Relaxed structures from a DFT study of SiBr4 adsorbed on hydroxylated α-Al2O3(0001), with 15.3 bridging OH per nm²

They can include metastable forms and reference structures, such as a clean host or a free molecule. Learned potentials proposed many of the starting structures, and made any amorphous part.

The free adsorbate (4 Br and 1 Si atoms), relaxed in r2SCAN+rVV10:
5
pbc="F F F"
Si 0 0 0.001
Br -1.532 -0.961 -1.242
Br 1.911 0.015 -1.077
Br -0.605 2.062 0.442
Br 0.225 -1.115 1.877

A slab (49 Al, 4 Br, 21 H, 84 O and 1 Si atoms), relaxed in r2SCAN+rVV10 with the first 35 atoms held:
159
Lattice="12.5758 0 0 -6.2879 10.891 0 0 0 28" pbc="T T F"
Al 0.001 0 5
Al 8.085 1.556 5
Al 3.594 3.112 5
Al -0.897 4.668 5
Al 7.187 6.224 5
Al 2.696 7.78 5
Al -1.796 9.335 5
O 11.002 0.59 5.137
O 1.299 1.069 5.137
O 3.871 1.453 5.137
O 6.511 2.146 5.137
O 9.383 2.625 5.137
O -0.621 3.009 5.137
O 2.019 3.702 5.137
O 4.892 4.181 5.137
O 7.464 4.565 5.137
O -2.472 5.258 5.137
O 0.401 5.737 5.137
O 2.972 6.121 5.137
O 5.612 6.814 5.137
O -4.091 7.293 5.137
O -1.519 7.677 5.137
O 1.121 8.369 5.137
O 3.994 8.848 5.137
O 6.565 9.233 5.137
O -3.37 9.925 5.137
O -0.498 10.404 5.137
O 2.074 10.789 5.137
Al 5.391 1.038 6.002
Al 0.899 2.594 6.002
Al 8.984 4.149 6.002
Al 4.492 5.705 6.002
Al 0.001 7.261 6.002
Al -4.49 8.817 6.002
Al 3.594 10.373 6.002
Al 2.696 0.519 6.281
Al 10.78 2.075 6.281
Al 6.289 3.631 6.281
Al 1.797 5.187 6.281
Al -2.694 6.743 6.281
Al 5.39 8.298 6.282
Al 0.899 9.854 6.281
O 4.275 0.065 7.281
O 6.789 0.559 7.278
O 9.597 0.933 7.279
O -0.217 1.621 7.281
O 2.297 2.115 7.277
O 5.106 2.489 7.278
O 7.868 3.177 7.281
O 10.382 3.671 7.278
O 0.614 4.044 7.279
O 3.376 4.733 7.279
O 5.89 5.227 7.278
O 8.699 5.6 7.279
O -1.115 6.289 7.28
O 1.399 6.782 7.278
O 4.208 7.156 7.279
O 6.97 7.845 7.281
O -3.093 8.338 7.278
O -0.284 8.712 7.279
O 2.478 9.4 7.281
O 4.992 9.894 7.279
O -4.775 10.268 7.279
Al 3.594 3.11 8.149
Al 8.085 1.554 8.151
Al -0.898 4.667 8.15
Al 7.187 6.222 8.151
Al 2.695 7.777 8.152
Al -1.796 9.334 8.151
Al -6.287 10.889 8.15
Al 5.387 1.038 8.611
Al 0.895 2.594 8.611
Al 8.979 4.15 8.612
Al 4.488 5.706 8.611
Al -0.003 7.262 8.612
Al -4.494 8.817 8.612
Al 3.59 10.372 8.612
O 8.36 0.12 9.465
O 11.184 0.477 9.469
O 1.111 0.963 9.466
O 3.868 1.676 9.46
O 6.693 2.033 9.468
O 9.195 2.52 9.466
O -0.624 3.231 9.464
O 2.201 3.589 9.466
O 4.704 4.076 9.463
O 7.46 4.788 9.464
O -2.29 5.145 9.468
O 0.212 5.631 9.464
O 2.97 6.343 9.463
O 5.795 6.701 9.468
O 8.297 7.187 9.467
O -1.522 7.9 9.464
O 1.304 8.257 9.469
O 3.806 8.743 9.468
O 6.563 9.455 9.464
O -3.187 9.813 9.468
O -0.685 10.299 9.467
Al 2.696 0.517 10.387
Al 10.777 2.073 10.386
Al 6.288 3.629 10.386
Al 1.796 5.184 10.386
Al -2.695 6.741 10.388
Al 5.39 8.296 10.387
Al 0.899 9.852 10.388
Al 12.554 0.017 10.721
Al 8.06 1.575 10.722
Al 3.57 3.131 10.716
Al -0.921 4.689 10.721
Al 7.163 6.243 10.723
Al 2.672 7.797 10.724
Al -1.819 9.355 10.723
O 6.938 0.442 11.612
O 9.601 1.101 11.571
O -0.422 1.542 11.625
O 2.448 1.998 11.603
H 0.33 2.16 11.633
O 5.112 2.656 11.562
O 7.661 3.097 11.628
O -2.046 3.555 11.61
H 8.414 3.712 11.648
O 0.619 4.214 11.569
O 3.168 4.648 11.628
O 6.038 5.11 11.611
O 8.704 5.767 11.568
O -1.323 6.209 11.628
O 1.548 6.664 11.607
O 4.214 7.321 11.568
O 6.762 7.764 11.629
O -2.944 8.223 11.61
H 7.516 8.378 11.65
O -0.279 8.878 11.569
O 2.271 9.319 11.63
O 5.142 9.778 11.613
O -4.769 10.436 11.57
O -2.221 10.876 11.629
H 4.818 0.602 11.655
H 3.92 5.264 11.656
H -0.569 6.823 11.651
H 3.025 9.933 11.653
H 7.341 0.155 12.435
H 2.841 1.719 12.434
H -1.649 3.284 12.441
H 6.434 4.824 12.438
H 1.942 6.364 12.43
H -2.55 7.939 12.437
H 5.544 9.486 12.435
H 9.754 1.382 12.473
H 5.25 2.945 12.464
H 0.773 4.492 12.472
H 8.872 6.024 12.474
H 4.382 7.572 12.475
H -0.116 9.145 12.473
H -4.594 10.695 12.474
Br 0.61 2.216 14.58
Br 4.129 2.68 15.026
Br 1.9 5.52 15.067
Si 2.135 3.4 15.611
Br 1.922 3.207 17.786

A slab (49 Al, 4 Br, 21 H, 84 O and 1 Si atoms), relaxed in r2SCAN+rVV10 with the first 35 atoms held:
159
Lattice="12.5758 0 0 -6.2879 10.891 0 0 0 28" pbc="T T F"
Al 0.001 0 5
Al 8.085 1.556 5
Al 3.594 3.112 5
Al -0.897 4.668 5
Al 7.187 6.224 5
Al 2.696 7.78 5
Al -1.796 9.335 5
O 11.002 0.59 5.137
O 1.299 1.069 5.137
O 3.871 1.453 5.137
O 6.511 2.146 5.137
O 9.383 2.625 5.137
O -0.621 3.009 5.137
O 2.019 3.702 5.137
O 4.892 4.181 5.137
O 7.464 4.565 5.137
O -2.472 5.258 5.137
O 0.401 5.737 5.137
O 2.972 6.121 5.137
O 5.612 6.814 5.137
O -4.091 7.293 5.137
O -1.519 7.677 5.137
O 1.121 8.369 5.137
O 3.994 8.848 5.137
O 6.565 9.233 5.137
O -3.37 9.925 5.137
O -0.498 10.404 5.137
O 2.074 10.789 5.137
Al 5.391 1.038 6.002
Al 0.899 2.594 6.002
Al 8.984 4.149 6.002
Al 4.492 5.705 6.002
Al 0.001 7.261 6.002
Al -4.49 8.817 6.002
Al 3.594 10.373 6.002
Al 2.696 0.519 6.281
Al 10.78 2.075 6.281
Al 6.289 3.631 6.281
Al 1.797 5.187 6.281
Al -2.694 6.742 6.281
Al 5.39 8.299 6.281
Al 0.899 9.854 6.28
O 4.275 0.065 7.28
O 6.789 0.559 7.277
O 9.597 0.933 7.279
O -0.217 1.621 7.28
O 2.297 2.115 7.278
O 5.106 2.489 7.279
O 7.869 3.177 7.28
O 10.382 3.67 7.278
O 0.615 4.045 7.279
O 3.377 4.733 7.281
O 5.89 5.227 7.279
O 8.7 5.601 7.279
O -1.114 6.288 7.28
O 1.399 6.782 7.279
O 4.208 7.156 7.28
O 6.97 7.845 7.281
O -3.093 8.338 7.278
O -0.283 8.712 7.278
O 2.479 9.4 7.281
O 4.992 9.894 7.279
O -4.775 10.268 7.279
Al -1.795 9.333 8.149
Al 0.001 -0.001 8.15
Al 8.085 1.554 8.15
Al 3.594 3.11 8.151
Al -0.897 4.666 8.151
Al 7.188 6.222 8.152
Al 2.696 7.778 8.152
Al 5.387 1.038 8.611
Al 0.896 2.594 8.611
Al 8.98 4.149 8.611
Al 4.489 5.706 8.613
Al -0.002 7.261 8.611
Al -4.495 8.817 8.611
Al 3.59 10.373 8.612
O 8.359 0.12 9.464
O 11.185 0.478 9.468
O 1.111 0.964 9.464
O 3.868 1.675 9.462
O 6.696 2.034 9.463
O 9.197 2.52 9.467
O -0.623 3.232 9.464
O 2.203 3.59 9.468
O 4.704 4.076 9.466
O 7.462 4.788 9.464
O -2.288 5.144 9.467
O 0.214 5.632 9.467
O 2.971 6.344 9.466
O 5.796 6.701 9.471
O 8.297 7.187 9.467
O -1.522 7.899 9.459
O 1.305 8.257 9.469
O 3.806 8.744 9.468
O 6.563 9.455 9.465
O -3.188 9.813 9.469
O -0.686 10.299 9.464
Al 2.695 0.517 10.386
Al 10.78 2.073 10.388
Al 6.289 3.629 10.384
Al 1.798 5.185 10.388
Al -2.693 6.739 10.383
Al 5.39 8.297 10.389
Al 0.897 9.852 10.388
Al 12.553 0.021 10.72
Al 8.062 1.575 10.721
Al 3.571 3.13 10.723
Al -0.92 4.687 10.722
Al 7.165 6.243 10.725
Al 2.672 7.801 10.724
Al -1.82 9.354 10.718
O 6.929 0.446 11.601
H 4.825 0.597 11.643
O 9.602 1.098 11.569
O -0.423 1.541 11.628
O 2.443 1.997 11.603
H 0.33 2.155 11.649
O 5.117 2.651 11.556
O 7.66 3.095 11.629
O -2.045 3.554 11.611
O 0.621 4.211 11.569
O 3.171 4.649 11.634
O 6.039 5.11 11.61
O 8.707 5.764 11.567
O -1.321 6.208 11.628
O 1.55 6.665 11.613
H -0.569 6.824 11.65
O 4.214 7.324 11.572
O 6.766 7.766 11.634
O -2.941 8.218 11.606
H 7.52 8.381 11.646
O -0.28 8.875 11.56
O 2.268 9.321 11.633
O 5.142 9.778 11.612
O -4.77 10.437 11.569
O -2.218 10.873 11.633
H 8.413 3.71 11.652
H 3.926 5.261 11.655
H 3.018 9.939 11.655
H 7.296 0.171 12.444
H 2.827 1.718 12.438
H -1.647 3.268 12.437
H 6.43 4.818 12.437
H 1.948 6.379 12.438
H -2.534 7.93 12.426
H 5.543 9.496 12.437
H 9.766 1.36 12.474
H 5.304 2.862 12.47
H 0.784 4.474 12.474
H 8.881 6.02 12.472
H 4.378 7.591 12.475
H -0.129 9.136 12.469
H -4.613 10.718 12.47
Br -3.614 9.429 14.752
Br 3.904 1.917 14.889
Br -0.07 10.038 14.966
Si -2.066 10.742 15.573
Br -2.166 10.71 17.765

A slab (49 Al, 4 Br, 21 H, 84 O and 1 Si atoms), relaxed in r2SCAN+rVV10 with the first 35 atoms held:
159
Lattice="12.5758 0 0 -6.2879 10.891 0 0 0 28" pbc="T T F"
Al 0.001 0 5
Al 8.085 1.556 5
Al 3.594 3.112 5
Al -0.897 4.668 5
Al 7.187 6.224 5
Al 2.696 7.78 5
Al -1.796 9.335 5
O 11.002 0.59 5.137
O 1.299 1.069 5.137
O 3.871 1.453 5.137
O 6.511 2.146 5.137
O 9.383 2.625 5.137
O -0.621 3.009 5.137
O 2.019 3.702 5.137
O 4.892 4.181 5.137
O 7.464 4.565 5.137
O -2.472 5.258 5.137
O 0.401 5.737 5.137
O 2.972 6.121 5.137
O 5.612 6.814 5.137
O -4.091 7.293 5.137
O -1.519 7.677 5.137
O 1.121 8.369 5.137
O 3.994 8.848 5.137
O 6.565 9.233 5.137
O -3.37 9.925 5.137
O -0.498 10.404 5.137
O 2.074 10.789 5.137
Al 5.391 1.038 6.002
Al 0.899 2.594 6.002
Al 8.984 4.149 6.002
Al 4.492 5.705 6.002
Al 0.001 7.261 6.002
Al -4.49 8.817 6.002
Al 3.594 10.373 6.002
Al 2.696 0.519 6.281
Al 10.78 2.075 6.281
Al 6.289 3.631 6.281
Al 1.797 5.187 6.281
Al -2.694 6.743 6.281
Al 5.39 8.299 6.281
Al 0.899 9.854 6.281
O 4.276 0.066 7.28
O 6.789 0.559 7.278
O 9.598 0.933 7.279
O -0.217 1.621 7.279
O 2.297 2.115 7.278
O 5.107 2.489 7.279
O 7.868 3.177 7.281
O 10.381 3.671 7.277
O 0.615 4.045 7.278
O 3.377 4.733 7.281
O 5.89 5.226 7.279
O 8.698 5.601 7.279
O -1.115 6.289 7.279
O 1.399 6.782 7.278
O 4.208 7.156 7.28
O 6.969 7.844 7.28
O -3.092 8.338 7.277
O -0.283 8.712 7.279
O 2.478 9.4 7.281
O 4.992 9.894 7.278
O -4.775 10.268 7.278
Al 0.001 -0.001 8.15
Al -0.897 4.666 8.148
Al -1.795 9.334 8.15
Al 8.086 1.554 8.152
Al 3.595 3.11 8.15
Al 7.187 6.222 8.151
Al 2.696 7.778 8.151
Al 5.389 1.038 8.611
Al 0.896 2.595 8.61
Al 8.979 4.15 8.611
Al 4.488 5.706 8.612
Al -0.003 7.262 8.611
Al -4.495 8.817 8.61
Al 3.591 10.373 8.612
O 8.361 0.12 9.464
O 11.186 0.478 9.467
O 1.111 0.964 9.461
O 3.87 1.677 9.46
O 6.695 2.033 9.469
O 9.195 2.519 9.465
O -0.624 3.232 9.458
O 2.203 3.59 9.469
O 4.704 4.076 9.469
O 7.461 4.788 9.464
O -2.29 5.147 9.464
O 0.213 5.632 9.463
O 2.97 6.342 9.467
O 5.795 6.701 9.47
O 8.297 7.188 9.466
O -1.521 7.9 9.463
O 1.305 8.256 9.468
O 3.806 8.743 9.466
O 6.562 9.455 9.462
O -3.186 9.812 9.464
O -0.684 10.299 9.466
Al 2.696 0.515 10.38
Al 10.781 2.074 10.385
Al 6.29 3.628 10.386
Al 1.794 5.184 10.389
Al -2.695 6.742 10.385
Al 5.39 8.298 10.388
Al 0.9 9.852 10.387
Al 12.555 0.022 10.72
Al 8.065 1.575 10.723
Al 3.571 3.129 10.721
Al -0.925 4.688 10.715
Al 7.162 6.244 10.723
Al 2.672 7.798 10.723
Al -1.818 9.355 10.721
O 6.941 0.443 11.612
H 4.82 0.601 11.647
O 9.607 1.099 11.568
O -0.418 1.544 11.628
O 2.445 1.993 11.599
H 0.332 2.163 11.641
O 5.113 2.652 11.566
O 7.663 3.098 11.63
O -2.049 3.555 11.598
H 8.416 3.712 11.648
O 0.614 4.213 11.563
O 3.168 4.647 11.639
O 6.039 5.11 11.611
O 8.704 5.768 11.568
O -1.324 6.208 11.626
O 1.547 6.665 11.61
H -0.57 6.822 11.649
O 4.213 7.324 11.571
O 6.763 7.766 11.63
O -2.943 8.222 11.609
H 7.515 8.383 11.648
O -0.278 8.879 11.568
O 2.272 9.32 11.628
O 5.141 9.782 11.608
H 3.026 9.934 11.648
O -4.766 10.432 11.558
O -2.22 10.876 11.626
H 3.922 5.262 11.657
H 7.341 0.155 12.436
H 2.829 1.703 12.43
H -1.661 3.277 12.431
H 6.44 4.822 12.434
H 1.935 6.38 12.44
H -2.543 7.937 12.434
H 5.534 9.505 12.439
H 9.786 1.353 12.473
H 5.288 2.898 12.473
H 0.753 4.478 12.472
H 8.871 6.036 12.471
H 4.376 7.594 12.474
H -0.114 9.145 12.472
H -4.601 10.698 12.462
Br 1.9 3.323 14.687
Br -5.623 10.853 14.992
Br 10.948 2.739 15.054
Si 0.382 2.048 15.624
Br 0.569 2.159 17.807
